Relaxed structures: P3121 GaPO4(0001) on R3m KNO3(11-20)

4 cells of GaPO4(0001) on 3 of KNO3(11-20), with [10-10] along [0001]; the film is strained by −1.8% and −2.8% in the plane and +1.6% along its normal. The learned potential PET-MAD placed the film on the substrate, for up to three pairs of terminations. DFT then relaxed up to 6 Å on each side of the interface, with the rest of the substrate held and the rest of the film rigid, and the same atoms of each slab alone.

The interface (24 Ga, 21 K, 21 N, 159 O and 24 P atoms), relaxed in r2SCAN+rVV10:
249
Lattice="5.4225 6.1993 0 -7.0873 6.1993 0 0 0 56" pbc="T T F"
O -5.06 4.579 7.562
O -0.89 4.579 7.562
O 3.28 4.579 7.562
O -0.214 2.702 8.416
K -2.97 6.207 8.423
K 1.2 6.208 8.423
K 5.37 6.207 8.423
O -3.132 8.901 8.416
O 1.038 8.901 8.416
N -0.909 3.734 8.486
N 3.261 3.734 8.486
N 0.343 9.934 8.486
O -1.608 3.95 9.509
O 2.562 3.95 9.509
O -0.355 10.15 9.509
O -5.141 7.015 10.074
O -0.971 7.015 10.074
O 3.199 7.015 10.074
O -3.709 5.784 11.137
O 0.461 5.784 11.137
O 4.631 5.784 11.137
K 0.573 3.033 11.156
N -4.669 6.587 11.151
N -0.499 6.587 11.151
N 3.671 6.587 11.151
K -2.345 9.232 11.156
K 1.825 9.232 11.156
O -5.125 6.999 12.241
O -0.955 6.999 12.241
O 3.215 6.999 12.241
O -1.577 3.922 12.814
O 2.593 3.922 12.814
O -0.324 10.122 12.814
O -0.153 2.677 13.906
N -1.112 3.496 13.906
N 3.058 3.496 13.906
K -2.977 6.131 13.906
K 1.193 6.131 13.906
K 5.363 6.131 13.906
O -3.07 8.876 13.906
O 1.1 8.876 13.906
N 0.14 9.695 13.906
O -1.577 3.922 14.998
O 2.593 3.922 14.998
O -0.324 10.122 14.998
O -5.12 7.022 15.532
O -0.951 7.022 15.532
O 3.219 7.022 15.532
K 0.567 3.031 16.624
O -3.697 5.776 16.624
O 0.473 5.776 16.624
O 4.643 5.776 16.624
N -4.656 6.596 16.624
N -0.486 6.596 16.624
N 3.684 6.596 16.624
K -2.351 9.231 16.624
K 1.819 9.231 16.624
O -5.12 7.022 17.716
O -0.951 7.022 17.716
O 3.219 7.022 17.716
O -1.577 3.922 18.25
O 2.593 3.922 18.25
O -0.324 10.122 18.25
O -0.153 2.677 19.342
N -1.112 3.496 19.342
N 3.058 3.496 19.342
K -2.977 6.131 19.342
K 1.193 6.131 19.342
K 5.363 6.131 19.342
O -3.07 8.876 19.342
O 1.1 8.876 19.342
N 0.14 9.695 19.342
O -1.577 3.922 20.434
O 2.593 3.922 20.434
O -0.324 10.122 20.434
O -5.169 6.958 20.956
O -0.937 7.029 20.992
O 3.245 7.064 21.141
N -4.395 6.824 21.932
O 0.499 5.712 21.954
O -3.663 5.815 22.039
N -0.36 6.61 22.032
K 0.561 3.027 22.062
K 1.775 9.249 22.057
K -2.246 9.353 22.09
N 3.588 6.661 22.284
O 4.521 5.835 22.403
O -4.325 7.736 22.791
O -0.621 7.136 23.139
O 3.024 7.116 23.308
O -0.451 9.854 23.95
O -1.075 4.042 24.031
N -5.011 4.446 24.399
O -3.832 4.03 24.544
O 1.721 3.729 24.57
O -5.31 5.618 24.68
K -2.689 6.521 24.737
O -3.24 9.56 24.685
N 2.684 3.112 24.966
N -0.937 3.767 25.214
K 4.533 5.873 25.412
K 0.876 7.581 25.644
O -0.808 2.651 25.674
O -4.612 8.211 25.69
O -0.896 4.819 26.042
O 1.986 5.349 26.942
O -1.564 8.054 26.85
O -3.005 3.5 27.154
O -6.11 6.57 27.303
Ga -5.154 8.108 27.471
Ga -1.622 4.652 27.811
O 0.901 3.298 27.991
O -2.669 6.169 28.073
P -2.169 7.649 28.137
P 1.422 4.769 28.178
O -2.108 10.978 28.394
O 1.36 7.801 28.458
O -3.554 8.453 28.5
P 1.878 9.205 28.508
P -6.912 6.131 28.592
O 0.012 5.423 28.657
O -0.91 1.007 28.812
O 0.839 10.171 29.053
O -2.169 3.363 29.36
O 2.303 4.84 29.436
O -1.354 7.906 29.418
O -5.866 6.387 29.721
Ga -3.405 9.919 29.93
Ga 0.071 6.878 29.989
Ga -1.009 2.159 30.219
Ga -4.566 5.276 30.326
O 0.488 2.9 30.885
O -3.011 5.979 30.878
O 1.467 7.545 30.934
O -2.034 10.589 30.911
O -4.22 9.017 31.443
O -0.655 5.937 31.497
O 3.838 7.442 31.662
O 0.335 10.533 31.772
P 1.471 2.531 32.019
P -2.056 5.63 32.038
P 2.395 7.158 32.081
P -1.129 10.253 32.093
O -2.16 4.134 32.439
O 2.324 5.684 32.439
O -5.703 7.234 32.439
O -1.22 8.783 32.439
O 1.073 3.312 33.305
O -2.47 6.412 33.305
O 2.013 7.962 33.305
O -1.531 11.062 33.305
Ga -2.89 3.385 33.938
Ga 1.594 4.934 33.938
Ga -6.433 6.484 33.938
Ga -1.95 8.034 33.938
O -0.733 1.267 34.576
O -4.276 4.367 34.576
O 0.207 5.917 34.576
O -3.337 9.017 34.576
O -1.883 3.247 35.456
O 2.6 4.797 35.456
O -5.427 6.347 35.456
O -0.944 7.897 35.456
P -0.874 2.152 35.817
P -4.418 5.252 35.817
P 0.065 6.802 35.817
P -3.478 9.901 35.817
O 0.454 2.818 36.205
O -3.09 5.917 36.205
O 1.394 7.467 36.205
O -2.15 10.567 36.205
O -1.344 1.316 37.013
O -4.888 4.415 37.013
O -0.405 5.965 37.013
O -3.949 9.065 37.013
Ga 1.486 2.531 37.687
Ga -2.057 5.63 37.687
Ga 2.426 7.18 37.687
Ga -1.118 10.28 37.687
O -2.174 3.935 38.33
O 2.309 5.484 38.33
O -5.718 7.034 38.33
O -1.235 8.584 38.33
O 1.083 3.519 39.175
O -2.461 6.618 39.175
O 2.022 8.168 39.175
O -1.521 11.268 39.175
P -2.921 3.375 39.548
P 1.562 4.925 39.548
P -6.464 6.475 39.548
P -1.981 8.024 39.548
O -0.621 1.082 39.928
O -4.165 4.182 39.928
O 0.318 5.732 39.928
O -3.226 8.831 39.928
O -1.988 3.397 40.765
O 2.495 4.947 40.765
O -5.532 6.497 40.765
O -1.049 8.047 40.765
Ga -0.878 2.115 41.417
Ga -4.422 5.214 41.417
Ga 0.061 6.764 41.417
Ga -3.483 9.864 41.417
O 0.619 2.891 42.088
O -2.924 5.991 42.088
O 1.559 7.54 42.088
O -1.985 10.64 42.088
O -0.576 5.889 42.892
O 3.907 7.439 42.892
O -4.119 8.989 42.892
O 0.364 10.539 42.892
P 1.508 2.517 43.28
P -2.036 5.616 43.28
P 2.447 7.166 43.28
P -1.097 10.266 43.28
O -2.138 4.162 43.709
O -5.682 7.261 43.709
O 2.322 5.701 43.751
O -1.222 8.801 43.751
O 2.006 8.057 44.416
O -1.538 11.157 44.416
O 1.057 3.352 44.51
O -2.486 6.451 44.51
Ga 1.406 4.974 45.161
Ga -2.138 8.074 45.161
Ga -2.85 3.374 45.257
Ga -6.394 6.474 45.257
O -0.727 1.238 45.849
O -4.27 4.337 45.849
O 0.075 6.065 45.829
O -3.469 9.165 45.829
O -1.678 3.339 46.636
O -5.222 6.438 46.636
O 2.588 5.002 46.829
O 1.553 7.933 46.768
O -0.956 8.101 46.829
O -1.991 11.033 46.768
P 0.266 7.103 46.946
P -3.277 10.203 46.946
P -0.682 2.235 47.063
P -4.226 5.334 47.063
O 0.618 2.76 47.497
O -2.926 5.859 47.497
Ga 2.507 6.757 47.873
Ga -1.036 9.857 47.873
O -1.385 1.356 48.257
O -4.928 4.455 48.257
O 0.61 6.452 48.311
O -2.934 9.551 48.311

The strained slab of P3121 GaPO4(0001) alone (24 Ga, 96 O and 24 P atoms), relaxed in r2SCAN+rVV10:
144
Lattice="5.4225 6.1993 0 -7.0873 6.1993 0 0 0 34.56" pbc="T T F"
O 1.893 5.127 6.561
O -1.65 8.226 6.561
O -2.649 3.481 6.883
O -6.192 6.581 6.883
O 0.898 3.136 7.813
P 1.433 4.623 7.84
Ga -1.638 4.726 7.819
O -2.646 6.235 7.813
P -2.111 7.723 7.84
Ga -5.181 7.825 7.819
O 1.471 7.778 8.127
P 1.997 9.163 8.138
O -2.073 10.877 8.127
P -1.547 12.263 8.138
O 0.025 5.349 8.361
O -3.518 8.449 8.361
O -0.923 0.908 8.564
O -4.467 4.008 8.564
O 2.298 4.816 9.11
O -1.246 7.915 9.11
O -2.173 3.34 9.197
O -5.717 6.44 9.197
Ga 0.171 6.875 9.637
Ga -3.372 9.975 9.637
Ga -0.964 2.119 9.93
Ga -4.507 5.219 9.93
O 0.552 2.857 10.569
O -2.992 5.957 10.569
O 1.54 7.535 10.622
O -2.003 10.634 10.622
O -0.62 5.937 11.158
O -4.163 9.037 11.159
O 3.908 7.428 11.392
O 0.364 10.527 11.392
P 1.532 2.528 11.72
P -2.012 5.628 11.72
P 2.455 7.153 11.778
P -1.088 10.252 11.778
O -2.106 4.131 12.13
O 2.377 5.681 12.13
O -5.65 7.231 12.13
O -1.167 8.781 12.13
O 1.126 3.31 12.997
O -2.417 6.41 12.997
O 2.066 7.959 12.997
O -1.478 11.059 12.997
Ga -2.836 3.382 13.629
Ga 1.647 4.932 13.629
Ga -6.38 6.482 13.629
Ga -1.897 8.031 13.629
O -0.679 1.265 14.268
O -4.223 4.365 14.268
O 0.26 5.915 14.268
O -3.283 9.014 14.268
O -1.83 3.245 15.148
O 2.653 4.795 15.148
O -5.374 6.345 15.148
O -0.891 7.894 15.148
P -0.821 2.15 15.509
P -4.365 5.249 15.509
P 0.118 6.799 15.509
P -3.425 9.899 15.509
O 0.507 2.815 15.897
O -3.036 5.915 15.897
O 1.447 7.465 15.897
O -2.097 10.564 15.897
O -1.291 1.313 16.704
O -4.835 4.413 16.704
O -0.352 5.963 16.704
O -3.895 9.062 16.704
Ga 1.539 2.529 17.378
Ga -2.004 5.628 17.378
Ga 2.479 7.178 17.378
Ga -1.065 10.278 17.378
O -2.121 3.932 18.021
O 2.362 5.482 18.021
O -5.665 7.032 18.021
O -1.181 8.582 18.021
O 1.136 3.516 18.866
O -2.408 6.616 18.866
O 2.076 8.166 18.866
O -1.468 11.265 18.866
P -2.867 3.373 19.24
P 1.616 4.922 19.24
P -6.411 6.472 19.24
P -1.928 8.022 19.24
O -0.568 1.08 19.619
O -4.112 4.179 19.619
O 0.371 5.729 19.619
O -3.172 8.829 19.619
O -1.935 3.395 20.456
O 2.548 4.945 20.456
O -5.479 6.494 20.456
O -0.996 8.044 20.456
Ga -0.825 2.112 21.109
Ga -4.369 5.212 21.109
Ga 0.114 6.762 21.109
Ga -3.429 9.861 21.109
O 0.673 2.889 21.78
O -2.871 5.988 21.78
O 1.612 7.538 21.78
O -1.932 10.638 21.78
O -0.522 5.887 22.584
O 3.961 7.437 22.584
O -4.066 8.986 22.584
O 0.417 10.536 22.584
P 1.561 2.514 22.971
P -1.983 5.614 22.971
P 2.5 7.164 22.971
P -1.043 10.264 22.971
O -2.085 4.159 23.401
O 2.375 5.699 23.443
O -5.629 7.259 23.401
O -1.169 8.799 23.443
O 2.059 8.055 24.108
O -1.484 11.155 24.108
O 1.111 3.349 24.202
O -2.433 6.449 24.202
Ga -2.797 3.372 24.948
Ga 1.459 4.972 24.853
Ga -6.341 6.471 24.948
Ga -2.085 8.072 24.853
O -0.673 1.235 25.54
O -4.217 4.335 25.54
O 0.128 6.063 25.521
O -3.416 9.162 25.521
O -1.625 3.336 26.328
O -5.168 6.436 26.328
O 2.641 4.999 26.521
O 1.606 7.93 26.46
O -0.903 8.099 26.521
O -1.937 11.03 26.46
P 0.319 7.101 26.637
P -3.224 10.201 26.637
P -0.629 2.232 26.754
P -4.173 5.332 26.754
O 0.671 2.757 27.189
O -2.873 5.857 27.189
Ga 2.561 6.755 27.564
Ga -0.983 9.854 27.564
O -1.331 1.353 27.949
O -4.875 4.453 27.949
O 0.663 6.449 28.003
O -2.881 9.549 28.003
